Relaxed surfaces of ThPt4K (F-43m)

Miller indices refer to the conventional cell with roughly a = 7.7 Å. A slab's termination, or an adsorbate's site, needn't be the most stable one. Unless it was free, the lattice is the bulk crystal's, which may come from another functional.

A (100) slab (8 K, 32 Pt and 8 Th atoms), relaxed in r2SCAN:
48
Lattice="7.7465 0 0 0 7.7465 0 0 0 31.1131" pbc="T T F"
K 2.675 2.675 8.012
K 5.071 5.071 8.012
Th 0 0 8.451
Pt 4.993 0.701 8.885
Pt 7.046 2.753 8.885
Pt 0.701 4.993 8.885
Pt 2.753 7.046 8.885
Pt 4.844 2.903 10.683
Pt 2.903 4.844 10.683
Pt 6.775 0.971 10.922
Pt 0.971 6.775 10.922
Th 3.873 0 11.492
Th 0 3.873 11.492
Pt 2.897 2.897 12.581
Pt 4.849 4.849 12.581
Pt 0.974 0.974 12.755
Pt 6.773 6.773 12.755
K 5.78 1.966 13.616
K 1.966 5.78 13.616
Pt 2.935 0.999 14.601
Pt 0.999 2.935 14.601
Pt 6.747 4.811 14.601
Pt 4.811 6.747 14.601
Th 0 0 15.549
Th 3.873 3.873 15.564
Pt 4.873 0.938 16.512
Pt 6.809 2.874 16.512
Pt 0.938 4.873 16.512
Pt 2.874 6.809 16.512
K 1.907 1.907 17.497
K 5.84 5.84 17.497
Pt 4.847 2.899 18.358
Pt 2.899 4.847 18.358
Pt 6.77 0.976 18.532
Pt 0.976 6.77 18.532
Th 3.873 0 19.621
Th 0 3.873 19.621
Pt 2.902 2.902 20.191
Pt 4.844 4.844 20.191
Pt 0.97 0.97 20.43
Pt 6.776 6.776 20.43
Pt 3.173 1.12 22.228
Pt 1.12 3.173 22.228
Pt 6.627 4.574 22.228
Pt 4.574 6.627 22.228
Th 3.873 3.873 22.662
K 6.549 1.198 23.101
K 1.198 6.549 23.101

A (111) slab (8 K, 32 Pt and 8 Th atoms), relaxed in r2SCAN with the first 26 atoms held:
48
Lattice="5.4776 0 0 0 9.4875 0 0 0 33.5098" pbc="T T F"
K 0 0 12.282
K 2.739 4.744 12.282
Pt 2.739 1.581 12.837
Pt 0 6.325 12.837
Th 0 3.163 13.401
Th 2.739 7.906 13.401
Pt 1.366 0.789 15.079
Pt 4.112 0.789 15.079
Pt 2.739 3.167 15.079
Pt 1.373 5.532 15.079
Pt 4.105 5.532 15.079
Pt 0 7.91 15.079
K 0 3.163 16.755
K 2.739 7.906 16.755
Pt 0 0 17.31
Pt 2.739 4.744 17.31
Th 2.739 1.581 17.873
Th 0 6.325 17.873
Pt 0 1.585 19.552
Pt 1.366 3.951 19.552
Pt 4.112 3.951 19.552
Pt 2.739 6.329 19.552
Pt 1.373 8.695 19.552
Pt 4.105 8.695 19.552
K 2.739 1.581 21.227
K 0 6.325 21.227
K 2.739 1.564 6.475
Pt 0 2.883 8.344
Pt 2.739 8.158 8.375
Th 0 0.012 9.024
Th 2.739 4.731 9.104
Pt 0 4.749 10.503
Pt 1.382 2.383 10.628
Pt 4.095 2.383 10.628
Pt 1.369 7.092 10.559
Pt 4.109 7.092 10.559
Pt 2.739 9.484 10.684
Pt 0 3.157 21.767
Pt 2.739 7.915 21.766
Th 0 9.485 22.459
Th 2.739 4.744 22.67
Pt 2.739 0.014 23.969
Pt 1.375 2.329 23.953
Pt 4.102 2.329 23.953
Pt 0 4.761 23.951
Pt 1.343 7.135 23.953
Pt 4.135 7.135 23.953
K 0 0.008 26.18

A (110) slab (5 K, 20 Pt and 5 Th atoms), relaxed in r2SCAN:
30
Lattice="5.4776 0 0 0 7.7465 0 0 0 29.3211" pbc="T T F"
K 0 6.489 7.401
Pt 0 3.165 8.086
Pt 1.389 0.973 9.329
Pt 4.088 0.973 9.329
Th 2.739 3.817 9.318
Pt 2.739 6.621 10.356
Pt 0 2.848 10.664
Th 0 7.497 11.629
Pt 1.365 4.779 11.902
Pt 4.113 4.779 11.902
K 2.739 1.811 12.009
Pt 0 2.861 13.323
Pt 2.739 6.716 13.282
Pt 1.366 0.908 14.661
Pt 4.112 0.908 14.661
Th 2.739 3.865 14.661
K 0 5.831 14.661
Pt 0 2.861 15.998
Pt 2.739 6.716 16.039
K 2.739 1.811 17.312
Pt 1.365 4.779 17.419
Pt 4.113 4.779 17.419
Th 0 7.497 17.692
Pt 0 2.848 18.657
Pt 2.739 6.621 18.965
Pt 1.389 0.973 19.993
Pt 4.088 0.973 19.993
Th 2.739 3.817 20.003
Pt 0 3.165 21.235
K 0 6.489 21.921

A (111) slab (4 K, 16 Pt and 4 Th atoms), relaxed in r2SCAN with the first 12 atoms held:
24
Lattice="5.4776 0 0 -2.7388 4.7438 0 0 0 32.9551" pbc="T T F"
Pt 2.739 1.581 12.282
Th 0 3.163 12.846
Pt 1.366 0.789 14.524
Pt 4.112 0.789 14.524
Pt 2.739 3.167 14.524
K 0 3.163 16.2
Pt 0 0 16.755
Th 2.739 1.581 17.318
Pt 0 1.585 18.997
Pt -1.366 3.951 18.997
Pt 1.366 3.951 18.997
K 2.739 1.581 20.673
Pt 0 3.163 7.86
Th 0 0 8.514
Pt 2.739 0.007 10.066
Pt 1.375 2.368 10.066
Pt 4.102 2.368 10.066
K 0 0 11.783
Pt 0 3.163 21.219
Th 0 0 21.904
Pt 2.739 0.021 23.408
Pt 1.388 2.361 23.408
Pt 4.09 2.361 23.408
K 0 0 25.572

A (331) slab (6 K, 24 Pt and 6 Th atoms), relaxed in r2SCAN with the first 14 atoms held:
36
Lattice="5.4776 0 0 2.7388 11.9382 0 0 0 26.0638" pbc="T T F"
Pt 5.478 3.773 11.145
Th 5.478 8.797 11.364
Pt 2.739 0.002 12.027
Pt 4.112 5.967 12.031
Pt 6.843 5.967 12.031
K 2.739 3.142 12.697
Pt 2.739 8.171 12.922
Th 5.478 1.257 13.142
Pt 5.478 4.4 13.804
Pt 4.105 10.365 13.809
Pt 6.851 10.365 13.809
K 5.478 7.54 14.474
Pt 2.739 0.632 14.699
Th 2.739 5.655 14.919
K 5.476 6.646 7.471
Th 5.476 0.373 8.176
Pt 5.476 3.309 8.509
Pt 4.098 9.282 8.795
Pt 6.855 9.281 8.795
Pt 5.478 11.512 9.176
Th 2.738 4.458 9.688
Pt 2.738 7.406 10.153
Pt 1.39 1.627 10.293
Pt 4.085 1.629 10.293
K 2.739 10.709 11.039
Pt 2.738 8.844 15.5
Pt 1.378 2.838 15.568
Pt 4.099 2.839 15.567
Pt 5.478 5.07 16.401
Th 5.477 10.263 16.688
Pt 4.111 7.226 17.174
Pt 6.848 7.225 17.174
Pt 2.74 1 17.268
Pt 2.741 9.544 17.977
K 2.739 4.386 18.459
K 5.479 0.869 18.62

A (311) slab (5 K, 20 Pt and 5 Th atoms), relaxed in r2SCAN with the first 11 atoms held:
30
Lattice="5.4776 0 0 -2.7388 9.0836 0 0 0 26.4217" pbc="T T F"
Pt 2.739 5.785 11.605
Th 2.739 0.826 12.481
Pt 1.366 3.715 12.776
Pt 4.112 3.715 12.776
Pt 2.739 8.256 12.77
K 0 6.606 13.065
Pt 0 1.656 13.94
Th 2.739 5.78 14.817
Pt 0 4.127 15.105
Pt -1.366 8.67 15.111
Pt 1.366 8.67 15.111
K 2.745 5.187 6.495
Pt 0 7.378 8.114
Pt 1.312 2.815 8.228
Pt 4.17 2.809 8.229
Th 2.736 8.996 8.17
Pt 2.737 0.828 9.33
Th 0.002 5.044 9.823
Pt 2.74 3.375 10.431
Pt -1.384 7.831 10.462
Pt 1.382 7.831 10.463
K 0.001 1.749 10.821
K 2.739 2.463 15.31
Pt 0.002 6.623 16.287
Th 0 1.756 17.068
Pt 1.401 4.525 17.325
Pt 4.076 4.528 17.325
Pt 2.738 0.04 17.367
Pt 2.74 2.428 18.312
K 2.738 7.203 18.734

A (211) slab (7 K, 28 Pt and 7 Th atoms), relaxed in r2SCAN with the first 14 atoms held:
42
Lattice="5.4776 0 0 0 13.4174 0 0 0 26.6929" pbc="T T F"
Pt 1.366 11.739 11.769
Pt 4.112 11.739 11.769
K 0 1.118 12.558
Pt 2.739 2.794 12.554
Th 0 4.472 12.558
Pt 0 9.508 12.558
Pt 1.373 7.266 13.351
Pt 4.105 7.266 13.351
Th 2.739 0 14.139
Pt 2.739 5.036 14.139
K 2.739 10.063 14.139
Pt 0 11.739 14.135
Pt 1.366 2.794 14.932
Pt 4.112 2.794 14.932
K 2.739 0.618 6.595
K 0 9.824 7.515
Pt 0 2.498 7.91
Th 2.739 4.314 8.184
Pt 1.433 7.163 8.73
Pt 4.045 7.163 8.73
Pt 2.739 11.779 9.347
Pt 0 4.993 9.393
Th 0 13.404 9.508
Pt 1.376 2.775 10.238
Pt 4.101 2.775 10.238
Th 2.739 9.133 10.735
Pt 2.739 0.556 10.975
Pt 0 7.327 10.992
K 2.739 5.684 11.089
K 0 5.646 15.619
Pt 0 0.568 15.726
Pt 2.739 7.266 15.67
Th 0 9.08 16.012
Pt 1.399 11.733 16.421
Pt 4.079 11.733 16.421
Pt 0 2.846 17.221
Th 2.739 4.621 17.212
Pt 2.739 9.531 17.217
Pt 1.355 7.292 17.975
Pt 4.123 7.292 17.975
K 2.739 0.697 18.284
Pt 0 5.04 18.546
